Relaxed structures from a DFT study of these cases:
- B on Si's site with added H near the interface of HfO2/SiO2 on Si0.75Ge0.25(001) strained to Si
- B on Si's site near the interface of HfO2/SiO2 on Si0.75Ge0.25(001) strained to Si

They can include metastable forms and reference structures, such as a clean host or a free molecule. Learned potentials proposed many of the starting structures, and made any amorphous part.

A periodic cell (BGe22H4Hf33O130Si99, charge -1), relaxed in HSE06:
289
Lattice="10.8885 0 0 0 10.8885 0 1.0626 -0.3853 38.1647" pbc="T T T"
O 2.846 2.75 0.102
O 8.316 8.126 0.15
Si 9.479 9.259 0.235
Si 4.048 3.845 0.26
Si 2 7.059 0.322
Si 4.066 9.385 0.317
Si 1.6 1.735 0.36
Si 7.206 6.979 0.432
Si 7.493 1.792 0.531
Si 9.128 3.556 0.529
Si 0.244 8.13 1.536
Ge 2.826 0.049 1.584
Si 8.511 0.038 1.666
Si 5.671 2.764 1.655
Si 3.067 5.498 1.661
Ge 5.585 8.174 1.661
Ge 0.065 2.744 1.79
Ge 8.298 5.383 1.768
Si 4.288 1.365 2.984
Ge 1.554 4.204 3.024
Si 9.807 6.782 2.995
Si 1.516 9.514 3.009
Ge 7.016 9.606 3.004
Si 4.333 6.794 3.14
Si 9.763 1.283 3.203
Si 6.913 4.088 3.174
Si 5.609 0.03 4.412
Ge 2.922 2.73 4.395
Si 2.912 8.192 4.399
Ge 8.397 8.15 4.381
Si 8.347 2.707 4.458
Si 0.197 5.497 4.465
Si 0.254 10.838 4.503
Si 5.646 5.47 4.552
Si 1.576 1.362 5.846
Si 6.969 1.366 5.781
Si 4.255 4.099 5.817
Si 9.736 4.088 5.818
Si 1.564 6.846 5.778
Si 4.282 9.534 5.81
Si 9.734 9.516 5.802
Si 7.035 6.83 5.867
Si 2.967 0.041 7.197
Ge 8.347 0 7.162
Si 0.204 2.728 7.214
Ge 5.608 2.714 7.178
Ge 2.9 5.476 7.189
Si 8.403 5.463 7.202
Ge 11.065 8.142 7.188
Si 5.652 8.189 7.224
Si 4.289 1.367 8.626
Si 9.702 1.372 8.568
Si 1.565 4.094 8.594
Ge 6.994 4.115 8.58
Si 4.315 6.787 8.593
Si 9.722 6.795 8.617
Ge 1.564 9.561 8.561
Si 6.997 9.56 8.61
Si 11.023 0 9.916
Si 5.708 0.078 10
Ge 8.299 2.667 10.016
Si 2.992 2.809 9.965
Si 5.599 5.411 10.008
Si 11.096 5.44 9.96
Ge 2.961 8.17 9.972
Si 8.353 8.182 9.951
Si 1.551 1.393 11.118
Si 9.683 4.112 11.276
Si 1.581 6.777 11.334
Si 6.972 6.817 11.276
Si 4.368 9.574 11.29
Si 9.669 9.561 11.353
Si 4.446 3.962 11.522
Si 6.848 1.483 11.566
Ge 2.982 0.152 12.508
Ge 11.048 2.656 12.527
B 5.651 2.726 12.733
Ge 8.276 5.429 12.684
Si 3.017 5.491 12.704
Ge 5.678 8.187 12.738
Si 11.091 8.176 12.65
Si 8.296 0.008 12.796
Si 1.65 9.597 13.831
Si 4.425 1.5 13.9
Ge 1.544 4.07 13.88
Si 6.818 3.94 13.976
Si 9.712 6.842 14.02
Si 9.766 1.32 14.059
Si 4.239 6.911 14.187
Ge 7.022 9.519 14.345
Si 2.711 2.498 15.152
Si 8.605 2.966 15.226
Si 10.843 5.191 15.176
Si 0.58 0.188 15.25
Si 3.281 8.817 15.304
Si 5.044 10.524 15.286
Si 5.849 5.667 15.364
Si 8.227 7.786 15.585
O 1.686 1.321 15.651
O 9.683 4.126 15.707
O 7.102 6.628 15.8
H 0.684 5.778 16.32
O 3.086 3.27 16.543
O 8.094 2.224 16.604
H 5.267 0.047 16.705
O 11.211 10.291 16.682
O 5.175 5.327 16.825
O 2.503 8.699 16.791
O 8.862 8.018 17.102
Si 1.285 9.381 17.628
Si 7.864 2.694 18.121
Si 2.598 3.367 18.069
O 6.464 3.499 18.16
O 1.074 3.965 18.198
O 10.05 5.903 18.187
Si 5.315 4.626 18.252
Si 9.793 7.494 18.322
O 11.217 8.257 18.305
O 9.236 3.449 18.596
O 2.665 1.9 18.726
O 3.817 4.213 18.757
Si 10.511 4.463 18.773
O 1.944 10.252 18.833
O 7.54 1.443 19.076
O 5.919 5.577 19.433
Si 2.051 0.751 19.651
O 9.047 7.756 19.778
O 11.438 1.26 20.04
O 6.672 10.062 20.126
Si 7.543 0.533 20.388
O 10.721 4.66 20.358
O 9.123 0.223 20.654
Si 6.37 5.177 20.934
O 2.913 0.581 21.007
Si 10.395 1.014 21.216
O 7.814 4.531 21.234
Si 9.202 7.974 21.373
Hf 6 8.775 21.431
O 5.27 4.154 21.586
O 6.362 6.641 21.657
O 7.051 1.215 21.765
O 3.243 5.759 21.831
O 10.345 8.934 21.81
Hf 9.709 4.448 21.96
O 10.03 2.394 22.067
O 4.157 8.225 22.059
O 9.319 6.556 22.216
O 7.845 8.53 22.185
O 2.841 3.15 22.326
Si 3.882 4.366 22.346
O 1.56 7.705 22.316
O 11.074 0.275 22.493
Si 3.017 7.185 22.536
O 5.437 10.234 22.724
Hf 3.118 1.035 22.907
O 11.269 4.794 23.304
Hf 0.705 9.235 23.296
O 2.607 9.96 23.441
Hf 7.572 6.612 23.466
Hf 6.575 0.843 23.655
O 4.878 1.914 23.716
O 1.586 1.821 23.886
O 3.84 4.591 24.004
O 6.464 4.992 23.989
Hf 10.437 1.542 24.103
O 8.848 4.853 24.104
O 8.403 1.97 24.158
O 3.347 7.201 24.209
O 5.881 7.588 24.211
Hf 1.841 3.828 24.33
Hf 4.453 9.183 24.275
O 11.459 7.825 24.825
Hf 10.419 6.026 24.877
O 8.719 7.424 24.932
O 10.643 10.611 24.895
O 6.221 10.15 25.043
O 3.712 0.321 25.242
Hf 7.497 3.596 25.174
Hf 5.04 5.906 25.151
O 11.001 3.057 25.419
O 1.37 5.479 25.609
O 6.565 1.671 25.67
Hf 4.53 2.174 25.854
O 2.711 3.004 26.051
O 5.582 3.997 26.099
Hf 2.155 7.308 26.169
O 3.708 8.764 26.181
O 6.694 6.262 26.495
O 3.75 6.015 26.67
O 8.613 9.756 26.674
O 9.784 5.991 26.758
Hf 6.832 -0.248 26.9
Hf 8.302 7.567 26.931
Hf 10.532 10.42 26.948
O 1.461 0.765 27.024
O 1.284 9.114 27.036
O 7.983 3.743 27.071
Hf 3.025 10.46 27.072
O 9.932 1.446 27.207
Hf 0.94 2.703 27.317
O 4.693 0.9 27.51
O 6.502 8.828 27.721
Hf 6.51 4.909 28.058
O 1.94 6.891 28.227
O 9.977 7.924 28.176
O 7.26 1.134 28.333
O 10.387 3.906 28.359
Hf 8.874 2.49 28.541
O 2.241 3.777 28.481
O 4.908 3.682 28.644
Hf 3.381 5.46 28.656
O 8.028 6.164 28.704
Hf 9.96 5.851 28.902
O 5.217 6.397 29.007
O 2.777 9.705 29.04
O 10.624 10.318 29.03
Hf 0.832 8.5 29.139
Hf 5.595 1.873 29.362
O 0.921 1.86 29.525
O 7.299 3.454 29.571
Hf 5.769 8.334 29.551
O 5.407 10.485 29.817
O 3.729 1.502 30.058
O 11.064 6.927 30.27
O 9.266 1.856 30.427
Hf 2.356 2.964 30.365
O 2.891 5.098 30.538
O 7.379 8.213 30.536
Hf 10.893 0.474 30.745
Hf 3.611 10.361 30.689
O 9.547 4.632 30.919
O 0.9 9.346 31.047
O 4.42 8.48 31.061
O 5.856 2.485 31.408
Hf 7.93 3.228 31.563
O 1.947 0.833 31.764
O 1.068 3.674 31.83
Si 10.586 4.48 32.135
Si 7.718 8.398 32.102
O 3.516 3.379 32.223
O 7.077 4.91 32.25
Hf 11.165 7.854 32.313
O 9.884 0.088 32.441
O 2.403 7.203 32.423
O 9.177 7.834 32.353
O 7.475 9.94 32.49
Hf 2.521 5.176 32.626
Si 4.833 2.589 32.68
O 7.82 1.693 32.792
O 11.246 5.799 32.775
O 6.515 7.578 32.917
O 3.215 9.829 32.864
O 4.252 1.107 33.034
Si 8.418 0.237 33.096
O 4.739 5.944 33.106
Hf 4.06 7.942 33.131
Si 2.744 0.463 33.156
O 9.779 3.572 33.244
Si 6.387 5.93 33.259
O 5.428 3.296 34.02
O 11.182 8.702 34.103
O 1.922 0.773 34.47
O 2.452 5.194 34.582
O 8.271 0.056 34.716
O 7.193 5.833 34.67
Si 9.989 3.416 34.908
O 3.425 7.597 34.981
O 11.515 2.867 35.243
O 8.798 2.482 35.426
O 9.631 4.892 35.441
O 9.266 7.445 35.411
O 3.489 2.512 35.494
Si 10.759 8.121 35.542
Si 1.959 1.936 35.612
Si 5.114 2.771 35.553
Si 8.489 6.044 35.641
Si 2.45 6.438 35.613
Si 7.811 1.223 35.735
O 6.2 1.545 35.663
O 11.831 6.963 35.875
O 5.446 3.751 36.809
O 10.818 9.181 36.796
O 1.872 1.236 37.063
O 2.848 5.869 37.081
O 7.87 5.976 37.133
O 8.116 0.771 37.239
H 5.778 9.574 37.273
H 10.665 3.592 37.362
O 4.011 7.91 37.997

A periodic cell (BGe22H4Hf33O130Si99, net moment 1 μB), relaxed in HSE06:
289
Lattice="10.8885 0 0 0 10.8885 0 1.0626 -0.3853 38.1647" pbc="T T T"
O 2.847 2.753 0.122
O 8.317 8.13 0.169
Si 9.482 9.261 0.225
Si 4.05 3.848 0.251
Si 2.002 7.058 0.31
Si 4.069 9.389 0.308
Si 1.599 1.737 0.352
Si 7.208 6.979 0.424
Si 7.496 1.794 0.52
Si 9.133 3.559 0.522
Si 0.248 8.131 1.528
Ge 2.827 0.051 1.579
Si 5.675 2.767 1.649
Si 8.514 0.042 1.659
Si 3.069 5.501 1.656
Ge 5.587 8.175 1.655
Ge 0.064 2.745 1.789
Ge 8.3 5.383 1.764
Si 4.291 1.367 2.973
Ge 1.555 4.207 3.014
Si 9.81 6.783 2.984
Si 1.516 9.516 3.001
Ge 7.017 9.609 2.993
Si 4.333 6.797 3.132
Si 9.763 1.285 3.198
Si 6.914 4.089 3.169
Si 5.609 0.031 4.406
Ge 2.924 2.732 4.389
Si 2.913 8.194 4.394
Ge 8.398 8.152 4.373
Si 8.348 2.709 4.455
Si 0.197 5.498 4.46
Si 5.646 5.473 4.546
Si 0.255 10.84 4.497
Si 1.577 1.364 5.837
Si 6.97 1.366 5.772
Si 4.257 4.101 5.807
Si 9.737 4.089 5.811
Si 1.566 6.846 5.769
Si 4.283 9.536 5.801
Si 9.734 9.517 5.791
Si 7.036 6.833 5.857
Si 2.968 0.043 7.192
Ge 8.346 -0.001 7.159
Si 0.205 2.729 7.21
Ge 5.609 2.714 7.177
Ge 2.901 5.475 7.186
Si 8.404 5.465 7.197
Ge 11.065 8.142 7.184
Si 5.654 8.192 7.219
Ge 1.563 9.563 8.549
Si 4.288 1.367 8.619
Si 9.701 1.374 8.557
Si 1.565 4.094 8.589
Ge 6.995 4.118 8.571
Si 4.319 6.787 8.581
Si 9.721 6.797 8.609
Si 6.995 9.56 8.605
Si 11.018 -0.001 9.919
Si 5.706 0.081 10.002
Ge 8.299 2.665 10.025
Si 2.993 2.81 9.966
Si 5.6 5.41 10.016
Si 11.098 5.444 9.958
Ge 2.959 8.169 9.972
Si 8.353 8.182 9.951
Si 1.552 1.39 11.107
Si 9.684 4.116 11.267
Si 1.579 6.779 11.33
Si 6.974 6.818 11.271
Si 4.369 9.568 11.28
Si 9.665 9.559 11.351
Si 4.445 3.96 11.522
Si 6.842 1.484 11.567
Ge 2.976 0.149 12.526
Ge 11.052 2.651 12.544
B 5.648 2.728 12.745
Ge 8.273 5.424 12.706
Si 3.016 5.494 12.703
Si 11.086 8.174 12.653
Si 8.291 0.005 12.796
Ge 5.68 8.186 12.755
Si 1.645 9.59 13.833
Si 4.423 1.498 13.902
Ge 1.545 4.079 13.877
Si 6.813 3.937 13.985
Si 9.712 6.84 14.022
Si 9.761 1.312 14.054
Si 4.232 6.913 14.188
Ge 7.022 9.521 14.349
Si 2.702 2.502 15.168
Si 8.606 2.956 15.244
Si 10.845 5.191 15.193
Si 0.574 0.181 15.265
Si 3.273 8.818 15.318
Si 5.043 10.528 15.298
Si 5.84 5.669 15.384
O 1.67 1.327 15.639
Si 8.231 7.783 15.604
O 9.687 4.119 15.693
O 7.099 6.631 15.788
H 0.688 5.776 16.332
O 3.076 3.272 16.548
O 8.106 2.205 16.61
H 5.273 0.052 16.713
O 11.211 10.283 16.685
O 5.158 5.347 16.834
O 2.499 8.698 16.794
O 8.865 8.014 17.107
Si 1.283 9.378 17.649
Si 7.86 2.692 18.129
Si 2.592 3.363 18.085
O 6.466 3.509 18.106
O 1.071 3.965 18.197
O 10.049 5.897 18.178
Si 5.316 4.628 18.26
Si 9.792 7.485 18.339
O 11.216 8.249 18.305
O 9.235 3.448 18.587
O 2.662 1.891 18.721
O 3.819 4.207 18.757
Si 10.508 4.461 18.787
O 1.945 10.254 18.837
O 7.51 1.456 19.085
O 5.93 5.567 19.433
Si 2.053 0.751 19.668
O 9.04 7.751 19.779
O 11.44 1.26 20.044
O 6.667 10.062 20.125
Si 7.536 0.532 20.395
O 10.718 4.663 20.364
O 9.123 0.233 20.63
Si 6.375 5.177 20.944
O 2.92 0.579 21.014
Si 10.389 1.016 21.218
O 7.818 4.525 21.227
Si 9.201 7.976 21.378
Hf 5.997 8.782 21.444
O 5.272 4.156 21.586
O 6.371 6.646 21.654
O 7.055 1.21 21.773
O 3.244 5.756 21.829
O 10.354 8.934 21.789
Hf 9.706 4.447 21.976
O 4.155 8.223 22.045
O 10.027 2.396 22.064
O 9.315 6.557 22.215
O 7.849 8.54 22.189
O 2.847 3.146 22.327
Si 3.884 4.366 22.349
O 1.559 7.703 22.312
O 11.058 0.271 22.494
Si 3.017 7.184 22.533
O 5.425 10.243 22.729
Hf 3.126 1.034 22.923
O 11.271 4.795 23.304
Hf 0.703 9.231 23.293
O 2.601 9.956 23.44
Hf 7.573 6.62 23.475
Hf 6.576 0.843 23.667
O 4.883 1.922 23.723
O 1.584 1.818 23.882
O 3.84 4.593 24.005
O 6.466 4.998 23.986
Hf 10.436 1.538 24.109
O 8.85 4.854 24.099
O 8.403 1.972 24.158
O 3.348 7.204 24.205
O 5.88 7.595 24.205
Hf 1.841 3.827 24.332
Hf 4.448 9.186 24.281
O 11.46 7.822 24.822
Hf 10.421 6.025 24.882
O 8.723 7.426 24.935
O 10.643 10.607 24.895
O 6.219 10.15 25.046
O 3.71 0.324 25.233
Hf 7.496 3.598 25.175
Hf 5.039 5.909 25.151
O 11.001 3.058 25.418
O 1.372 5.478 25.61
O 6.568 1.671 25.677
Hf 4.532 2.178 25.86
O 2.71 3.002 26.05
O 5.582 3.999 26.095
Hf 2.154 7.308 26.17
O 3.707 8.766 26.182
O 6.695 6.261 26.491
O 3.751 6.017 26.669
O 8.611 9.756 26.675
O 9.785 5.988 26.761
Hf 6.83 -0.252 26.905
Hf 8.302 7.569 26.936
Hf 10.53 10.419 26.949
O 1.459 0.765 27.023
O 1.282 9.113 27.034
O 7.983 3.744 27.071
Hf 3.022 10.461 27.071
O 9.931 1.447 27.205
Hf 0.938 2.703 27.317
O 4.691 0.896 27.509
O 6.505 8.821 27.722
Hf 6.51 4.91 28.057
O 1.938 6.889 28.226
O 9.976 7.923 28.178
O 7.259 1.132 28.336
O 10.385 3.905 28.361
Hf 8.872 2.488 28.54
O 2.241 3.775 28.481
O 4.908 3.676 28.636
Hf 3.379 5.459 28.653
O 8.027 6.163 28.705
Hf 9.959 5.85 28.903
O 5.217 6.392 29.006
O 2.775 9.704 29.036
O 10.623 10.317 29.03
Hf 0.832 8.5 29.137
Hf 5.594 1.872 29.361
O 0.92 1.859 29.526
O 7.298 3.454 29.571
Hf 5.771 8.329 29.551
O 5.404 10.478 29.812
O 3.73 1.499 30.061
O 11.062 6.928 30.273
O 9.264 1.855 30.428
Hf 2.357 2.961 30.364
O 2.892 5.097 30.538
O 7.38 8.211 30.538
Hf 10.892 0.474 30.743
Hf 3.609 10.357 30.685
O 9.545 4.63 30.922
O 0.904 9.346 31.046
O 4.418 8.475 31.061
O 5.858 2.481 31.409
Hf 7.93 3.226 31.559
O 1.948 0.833 31.766
O 1.069 3.674 31.83
Si 10.587 4.48 32.135
Si 7.718 8.399 32.103
O 3.517 3.379 32.223
O 7.079 4.908 32.253
Hf 11.165 7.853 32.304
O 9.885 0.086 32.442
O 2.403 7.203 32.424
O 9.176 7.837 32.361
O 7.472 9.942 32.492
Hf 2.521 5.176 32.62
Si 4.833 2.587 32.678
O 7.822 1.696 32.801
O 11.246 5.799 32.776
O 6.515 7.578 32.919
O 3.218 9.829 32.865
O 4.252 1.11 33.046
Si 8.419 0.237 33.094
O 4.739 5.943 33.108
Hf 4.062 7.942 33.125
Si 2.746 0.462 33.155
O 9.784 3.571 33.247
Si 6.387 5.93 33.257
O 5.429 3.297 34.02
O 11.19 8.697 34.103
O 1.925 0.772 34.472
O 2.448 5.19 34.582
O 8.274 0.054 34.717
O 7.194 5.833 34.672
Si 9.991 3.416 34.904
O 3.428 7.597 34.983
O 11.516 2.868 35.253
O 8.805 2.482 35.438
O 9.633 4.889 35.448
O 9.27 7.444 35.421
O 3.492 2.512 35.509
Si 5.115 2.77 35.547
Si 10.764 8.118 35.536
Si 1.96 1.937 35.608
Si 8.492 6.043 35.635
Si 2.453 6.437 35.605
Si 7.813 1.224 35.728
O 6.203 1.548 35.67
O 11.836 6.966 35.892
O 5.446 3.751 36.81
O 10.817 9.182 36.795
O 1.871 1.239 37.065
O 2.855 5.865 37.077
O 7.873 5.976 37.133
O 8.115 0.768 37.239
H 5.782 9.581 37.269
H 10.684 3.608 37.366
O 4.013 7.913 38.002

A periodic cell (BGe22H5Hf33O130Si99, charge -2), relaxed in r2SCAN:
290
Lattice="10.8885 0 0 0 10.8885 0 1.0626 -0.3853 38.1647" pbc="T T T"
O 2.815 2.801 0.055
O 8.292 8.163 0.106
Si 4.025 3.893 0.225
Si 9.458 9.298 0.207
Si 1.578 1.774 0.336
Si 1.981 7.087 0.309
Si 4.053 9.415 0.295
Si 7.19 7.008 0.409
Si 7.48 1.83 0.503
Si 9.122 3.595 0.499
Si 0.224 8.168 1.508
Ge 2.812 0.087 1.552
Si 8.492 0.075 1.644
Si 5.651 2.815 1.605
Si 3.05 5.533 1.65
Ge 5.573 8.206 1.641
Ge 8.288 5.42 1.74
Ge 0.052 2.78 1.773
Si 4.277 1.416 2.944
Ge 1.541 4.235 3.015
Si 9.79 6.82 2.976
Si 1.5 9.552 2.982
Ge 7.003 9.64 2.987
Si 6.889 4.125 3.135
Si 4.317 6.832 3.124
Si 9.746 1.318 3.184
Si 5.596 0.088 4.375
Si 8.312 2.74 4.426
Ge 2.912 2.761 4.382
Si 0.18 5.533 4.447
Si 2.895 8.232 4.382
Ge 8.384 8.184 4.372
Si 0.238 -0.018 4.486
Si 5.632 5.503 4.532
Si 1.557 1.395 5.83
Si 6.962 1.394 5.777
Si 4.247 4.13 5.805
Si 9.689 4.124 5.775
Si 1.552 6.877 5.766
Si 9.724 9.546 5.798
Si 4.266 9.607 5.763
Si 7.018 6.866 5.851
Ge 8.342 0.027 7.169
Si 2.954 0.078 7.187
Ge 5.6 2.74 7.175
Si 11.035 2.758 7.16
Ge 2.889 5.506 7.175
Si 8.381 5.492 7.188
Ge 11.056 8.169 7.188
Si 5.635 8.268 7.164
Si 1.502 4.113 8.529
Si 4.313 6.873 8.52
Si 4.294 1.383 8.627
Si 9.7 1.397 8.58
Ge 7.002 4.123 8.583
Si 9.706 6.814 8.612
Ge 1.562 9.589 8.56
Si 6.986 9.583 8.612
Si 11.037 0.024 9.936
Si 2.895 2.815 9.864
Si 5.616 5.536 9.894
Si 5.711 0.097 10.029
Ge 8.287 2.667 10.048
Si 11.081 5.452 9.953
Ge 2.958 8.188 9.966
Si 8.343 8.194 9.962
Si 1.585 1.393 11.16
Si 4.145 4.298 11.16
Si 9.692 4.108 11.287
Si 1.543 6.818 11.321
Si 6.984 6.81 11.301
Si 4.371 9.575 11.301
Si 9.684 9.557 11.368
Si 6.928 1.401 11.641
H 5.103 3.192 12.323
Ge 11.066 2.657 12.546
Ge 3.036 0.156 12.567
Ge 8.278 5.39 12.716
Si 2.944 5.558 12.685
Si 11.085 8.186 12.665
Si 8.349 -0.04 12.843
Ge 5.678 8.174 12.751
B 5.897 2.466 13.033
Ge 1.614 4.03 13.886
Si 1.69 9.57 13.858
Si 9.75 6.789 14.042
Si 9.818 1.296 14.086
Si 4.526 1.37 14.067
Si 6.934 3.868 14.111
Si 4.26 6.856 14.186
Ge 7.049 9.465 14.374
Si 2.779 2.464 15.189
Si 10.947 5.172 15.214
Si 0.628 0.164 15.28
Si 8.734 2.947 15.317
Si 3.287 8.726 15.348
Si 5.869 5.614 15.39
Si 5.067 10.381 15.411
Si 8.255 7.733 15.596
O 1.718 1.315 15.695
O 9.842 4.08 15.819
O 7.112 6.593 15.835
H 0.799 5.814 16.325
O 3.107 3.28 16.57
O 8.218 2.17 16.677
O 11.24 10.271 16.716
H 5.304 -0.137 16.841
O 5.15 5.334 16.848
O 2.486 8.613 16.828
O 8.878 7.992 17.116
Si 1.294 9.342 17.668
Si 2.628 3.337 18.102
O 6.51 3.512 18.107
Si 7.898 2.681 18.165
O 1.103 3.931 18.245
O 10.07 5.873 18.186
Si 5.336 4.612 18.262
Si 9.795 7.461 18.343
O 11.209 8.244 18.363
O 2.708 1.856 18.731
O 9.259 3.427 18.69
O 3.854 4.172 18.799
Si 10.539 4.448 18.81
O 1.977 10.213 18.864
O 7.495 1.452 19.117
O 5.946 5.558 19.443
Si 2.089 0.72 19.676
O 9.021 7.703 19.79
O 0.588 1.25 20.05
O 6.689 10.034 20.136
Si 7.56 0.506 20.404
O 10.761 4.694 20.391
O 9.154 0.209 20.607
Si 6.387 5.158 20.949
O 2.945 0.553 21.038
Si 10.411 1.001 21.209
O 7.833 4.508 21.237
Si 9.206 7.954 21.38
Hf 6.006 8.763 21.454
O 5.288 4.127 21.594
O 6.379 6.624 21.67
O 7.103 1.175 21.796
O 3.257 5.727 21.834
O 10.365 8.922 21.763
Hf 9.725 4.433 21.974
O 4.15 8.203 22.04
O 10.038 2.382 22.056
O 9.333 6.546 22.241
O 7.86 8.528 22.206
O 2.849 3.118 22.327
O 1.552 7.667 22.314
Si 3.895 4.333 22.354
O 11.065 0.254 22.495
Si 3.018 7.158 22.532
O 5.427 10.229 22.724
Hf 3.151 1.014 22.949
O 11.287 4.784 23.307
Hf 0.699 9.21 23.285
O 2.592 9.928 23.442
Hf 7.581 6.602 23.483
Hf 6.598 0.818 23.681
O 4.927 1.928 23.711
O 1.587 1.793 23.9
O 3.849 4.56 24.017
O 6.463 4.979 23.985
Hf 10.436 1.518 24.108
O 8.854 4.841 24.114
O 8.412 1.964 24.161
O 3.347 7.178 24.207
O 5.881 7.586 24.196
Hf 1.846 3.802 24.334
Hf 4.443 9.172 24.278
O 11.458 7.809 24.82
Hf 10.426 6.011 24.884
O 8.723 7.433 24.937
O 10.635 10.582 24.893
Hf 5.036 5.904 25.146
O 6.209 10.123 25.054
O 3.712 0.321 25.201
Hf 7.495 3.58 25.169
O 10.99 3.051 25.417
O 1.374 5.463 25.622
O 6.576 1.654 25.695
Hf 4.523 2.184 25.837
O 2.699 3.002 26.076
O 5.583 3.999 26.11
Hf 2.149 7.301 26.172
O 3.71 8.749 26.184
O 6.69 6.267 26.482
O 3.752 6.007 26.671
O 8.59 9.763 26.676
O 9.788 5.986 26.763
Hf 6.785 -0.252 26.914
Hf 8.29 7.584 26.931
Hf 10.509 10.403 26.945
O 1.448 0.761 27.015
O 1.273 9.107 27.025
Hf 3.024 10.464 27.047
O 7.991 3.748 27.061
O 9.918 1.438 27.195
Hf 0.932 2.7 27.312
O 4.703 0.892 27.502
O 6.504 8.794 27.72
Hf 6.5 4.908 28.044
O 1.931 6.89 28.23
O 9.969 7.943 28.167
O 7.263 1.124 28.35
O 10.38 3.904 28.359
Hf 8.866 2.485 28.528
O 2.222 3.787 28.485
O 4.88 3.704 28.651
Hf 3.38 5.458 28.657
O 8.019 6.163 28.702
Hf 9.95 5.848 28.895
O 5.217 6.394 29.007
O 2.758 9.71 29.023
O 10.608 10.325 29.035
Hf 0.827 8.504 29.131
Hf 5.58 1.879 29.332
O 0.911 1.859 29.511
Hf 5.759 8.325 29.541
O 7.286 3.461 29.551
O 5.399 10.48 29.808
O 3.714 1.501 30.04
O 11.051 6.934 30.269
O 9.264 1.874 30.429
Hf 2.344 2.964 30.356
O 2.883 5.115 30.544
O 7.373 8.203 30.526
Hf 10.885 0.483 30.74
Hf 3.596 10.358 30.668
O 9.524 4.658 30.89
O 4.393 8.468 31.046
O 0.907 9.355 31.045
O 5.835 2.503 31.385
Hf 7.91 3.237 31.54
O 1.937 0.85 31.754
O 1.038 3.677 31.812
Si 10.559 4.495 32.11
Si 7.698 8.4 32.095
O 3.487 3.375 32.225
O 7.058 4.926 32.219
Hf 11.15 7.863 32.297
O 9.865 0.092 32.436
O 2.376 7.207 32.416
O 9.157 7.836 32.36
O 7.45 9.946 32.472
Hf 2.494 5.177 32.618
Si 4.821 2.597 32.663
O 7.787 1.701 32.776
O 11.219 5.805 32.774
O 6.485 7.586 32.908
O 3.199 9.833 32.855
O 4.251 1.112 33.032
Si 8.392 0.245 33.08
Si 2.737 0.472 33.143
O 4.71 5.938 33.091
Hf 4.039 7.946 33.113
O 9.735 3.584 33.21
Si 6.36 5.931 33.24
O 5.426 3.319 33.996
O 11.176 8.725 34.083
O 1.909 0.78 34.457
O 2.427 5.194 34.579
O 8.241 0.068 34.703
O 7.171 5.832 34.65
Si 9.958 3.435 34.874
O 3.4 7.605 34.968
O 11.487 2.883 35.197
O 8.761 2.509 35.402
O 9.62 4.917 35.41
O 9.24 7.471 35.382
O 3.466 2.544 35.461
Si 5.092 2.804 35.529
Si 10.737 8.143 35.519
Si 1.936 1.961 35.583
Si 8.471 6.063 35.616
Si 2.422 6.446 35.604
Si 7.782 1.242 35.718
O 6.17 1.568 35.658
O 11.8 6.974 35.862
O 5.421 3.805 36.771
O 10.799 9.216 36.763
O 1.839 1.275 37.041
O 2.826 5.882 37.072
O 7.854 5.994 37.112
O 8.107 0.783 37.217
H 5.765 9.599 37.246
H 10.673 3.63 37.335
O 4.002 7.933 37.97
